Relaxed point defects in MgCd2Te3 (Cc)

Each is one defect in a periodic cell, named by the atoms that it adds and removes. Nearby atoms may have rearranged, and its site needn't be the most stable one. Unless it was free, the lattice is the bulk crystal's, which may come from another functional.

One interstitial Fe atom (Cd16FeMg8Te24, charge +4, atomic moments summing to 3.7 μB), relaxed in r2SCAN+rVV10:
49
Lattice="-6.6237 -6.8828 7.498 6.6237 -6.8828 -7.498 9.2682 -6.8828 7.4988" pbc="T T T"
Fe 7.952 -8.044 -5.578
Cd 9.333 -10.475 -3.566
Mg 5.14 -8.052 -3.605
Te 7.912 -8.048 -2.914
Te 3.944 -10.388 -2.785
Te 3.958 -5.738 -2.72
Mg 8.01 -12.681 0.013
Cd 11.91 -10.341 0.032
Cd 4.004 -10.167 -0.007
Mg 3.939 -5.81 0.035
Cd 7.882 -8.061 0.291
Te 6.619 -10.454 0.93
Te 6.558 -5.697 0.913
Te 2.57 -12.754 0.988
Te 10.623 -12.633 0.982
Te 2.606 -8.008 1.024
Te 2.58 -3.343 1.014
Cd 10.533 -17.22 3.796
Mg 6.63 -14.928 3.76
Cd 10.578 -12.666 3.807
Cd -1.337 -10.36 3.789
Cd 6.624 -10.379 3.77
Mg 2.708 -8.056 3.8
Cd -1.308 -5.78 3.795
Cd 6.631 -5.735 3.751
Cd 2.721 -12.506 3.894
Te 9.3 -10.308 4.639
Te -2.696 -8.065 4.641
Te 5.362 -17.192 4.704
Te 9.235 -14.935 4.707
Te 5.351 -12.683 4.724
Te 1.324 -10.273 4.711
Te 5.346 -8.056 4.666
Te 1.336 -5.84 4.738
Mg 9.19 -19.43 7.402
Cd 9.145 -10.468 7.399
Cd 5.109 -8.064 7.438
Cd -2.482 -8.047 7.399
Cd 9.232 -14.941 7.516
Mg 5.287 -12.658 7.496
Cd 1.369 -10.327 7.538
Te 3.966 -14.91 8.417
Te 7.951 -17.243 8.468
Te 7.893 -12.671 8.477
Te 4.03 -10.398 8.471
Te 0.066 -8.028 8.484
Te 8.074 -8.024 8.548
Mg 3.954 -14.922 11.202
Te 2.661 -12.685 12.17

One interstitial Fe atom (Cd16FeMg8Te24, atomic moments summing to 2.2 μB), relaxed in r2SCAN+rVV10:
49
Lattice="-6.6237 -6.8828 7.498 6.6237 -6.8828 -7.498 9.2682 -6.8828 7.4988" pbc="T T T"
Mg 5.268 -8.022 -3.871
Te 4.016 -10.284 -2.888
Te 4.018 -5.77 -2.865
Te 7.799 -8.044 -2.704
Mg 7.993 -12.612 -0.096
Cd 3.968 -10.28 -0.069
Mg 3.987 -5.758 -0.097
Cd 7.905 -8.037 0.133
Te 2.612 -12.593 0.778
Te 2.658 -3.498 0.784
Te 10.585 -12.616 0.897
Te 6.614 -10.416 0.914
Te 2.669 -7.979 0.902
Te 6.574 -5.678 0.908
Mg 6.649 -14.892 3.621
Cd 2.635 -12.688 3.583
Cd 2.649 -3.394 3.589
Cd 10.613 -12.616 3.727
Cd 6.576 -10.361 3.726
Cd -1.273 -10.325 3.744
Mg 2.651 -8.028 3.68
Cd -1.265 -5.732 3.748
Cd 6.569 -5.713 3.72
Fe 3.765 -14.917 4.605
Te 9.254 -14.908 4.616
Te 1.415 -10.336 4.598
Te 9.261 -10.309 4.622
Te -2.639 -8.029 4.646
Te 5.262 -8.039 4.638
Te 1.418 -5.729 4.629
Te 5.37 -17.072 4.747
Te 5.347 -12.739 4.787
Mg 9.251 -19.475 7.416
Cd 9.277 -14.908 7.436
Cd 1.366 -10.321 7.423
Cd 9.241 -10.339 7.437
Cd -2.63 -8.032 7.485
Cd 5.305 -8.033 7.47
Cd 5.307 -17.168 7.581
Mg 5.314 -12.656 7.561
Te 7.993 -17.221 8.417
Te 7.944 -12.628 8.42
Te 4.014 -10.361 8.403
Te 0.058 -7.988 8.351
Te 7.985 -7.987 8.375
Te 3.961 -14.874 8.527
Cd 3.977 -10.328 11.231
Mg 3.981 -14.902 11.299
Te 2.625 -12.628 12.15

One interstitial Fe atom (Cd16FeMg8Te24, charge +1, atomic moments summing to 2.9 μB), relaxed in r2SCAN+rVV10:
49
Lattice="-6.6237 -6.8828 7.498 6.6237 -6.8828 -7.498 9.2682 -6.8828 7.4988" pbc="T T T"
Mg 5.327 -8.01 -3.774
Cd 9.222 -10.314 -3.73
Te 4.032 -10.273 -2.818
Te 7.927 -7.992 -2.796
Te 4.014 -5.772 -2.793
Mg 7.951 -12.581 -0.023
Cd 11.94 -10.517 0.005
Cd 3.99 -10.305 0.01
Cd 0.007 -8.03 0.039
Cd 7.984 -7.999 0.02
Mg 3.938 -5.772 -0.035
Cd 0.08 -3.406 -0.004
Te 2.603 -12.602 0.882
Te 6.673 -10.308 0.919
Te 2.729 -3.475 0.946
Te 10.541 -12.711 0.982
Te 2.675 -8.006 0.976
Te 6.565 -5.637 1.016
Mg 6.64 -14.884 3.747
Cd 2.641 -12.604 3.714
Cd -1.336 -10.332 3.74
Cd 6.652 -10.322 3.734
Mg 2.639 -8.018 3.749
Cd 10.637 -17.131 3.836
Cd 10.613 -12.596 3.814
Cd -1.318 -5.73 3.758
Cd 6.445 -5.71 3.877
Te 5.266 -17.097 4.717
Te 9.236 -14.884 4.711
Te 5.31 -12.623 4.655
Te 1.334 -10.291 4.66
Te 9.309 -10.255 4.665
Te 5.243 -8.085 4.723
Te -2.656 -8.026 4.677
Te 1.342 -5.765 4.71
Mg 9.257 -19.533 7.439
Mg 5.444 -12.585 7.405
Cd 1.246 -10.199 7.456
Cd -2.645 -8.016 7.502
Cd 5.285 -8.114 7.551
Te 7.973 -17.264 8.406
Te 4.189 -14.87 8.419
Te 7.995 -12.571 8.431
Te 7.962 -8.012 8.439
Te 3.908 -10.497 8.481
Te 0.003 -7.919 8.476
Fe 2.536 -12.997 9.215
Mg 4.019 -14.915 11.225
Te 2.621 -12.636 12.079

One interstitial Fe atom (Cd16FeMg8Te24, charge +3, atomic moments summing to 4.3 μB), relaxed in r2SCAN+rVV10:
49
Lattice="-6.6237 -6.8828 7.498 6.6237 -6.8828 -7.498 9.2682 -6.8828 7.4988" pbc="T T T"
Fe 7.948 -8.051 -5.595
Mg 5.145 -8.051 -3.634
Te 7.905 -8.063 -2.931
Te 3.943 -10.38 -2.803
Te 3.955 -5.744 -2.745
Mg 8.013 -12.675 -0.022
Cd 11.908 -10.332 0.004
Cd 4.012 -10.155 -0.032
Mg 3.955 -5.819 0.001
Cd 7.864 -8.058 0.293
Te 6.613 -10.463 0.925
Te 6.556 -5.684 0.908
Te 2.561 -12.758 0.967
Te 10.61 -12.623 0.964
Te 2.602 -7.998 1.009
Te 2.574 -3.348 0.98
Mg 6.638 -14.933 3.721
Cd 6.627 -5.73 3.746
Cd 10.535 -17.217 3.779
Cd 10.576 -12.669 3.784
Cd -1.328 -10.362 3.761
Cd 6.615 -10.389 3.766
Mg 2.714 -8.064 3.774
Cd -1.311 -5.775 3.771
Cd 2.708 -12.517 3.871
Cd 2.713 -3.605 3.886
Te 9.293 -10.308 4.622
Te -2.704 -8.064 4.616
Te 5.347 -17.181 4.682
Te 9.223 -14.934 4.691
Te 5.337 -12.7 4.707
Te 1.322 -10.275 4.688
Te 5.342 -8.056 4.659
Te 1.333 -5.849 4.712
Mg 9.188 -19.422 7.386
Cd 9.137 -10.467 7.375
Cd 5.089 -8.062 7.426
Cd -2.484 -8.046 7.368
Cd 9.229 -14.944 7.493
Mg 5.283 -12.654 7.476
Cd 1.378 -10.321 7.503
Te 3.951 -14.902 8.405
Te 7.937 -17.246 8.451
Te 7.882 -12.669 8.458
Te 4.025 -10.401 8.462
Te 0.059 -8.019 8.456
Te 8.068 -8.019 8.527
Mg 3.953 -14.922 11.188
Te 2.658 -12.687 12.162
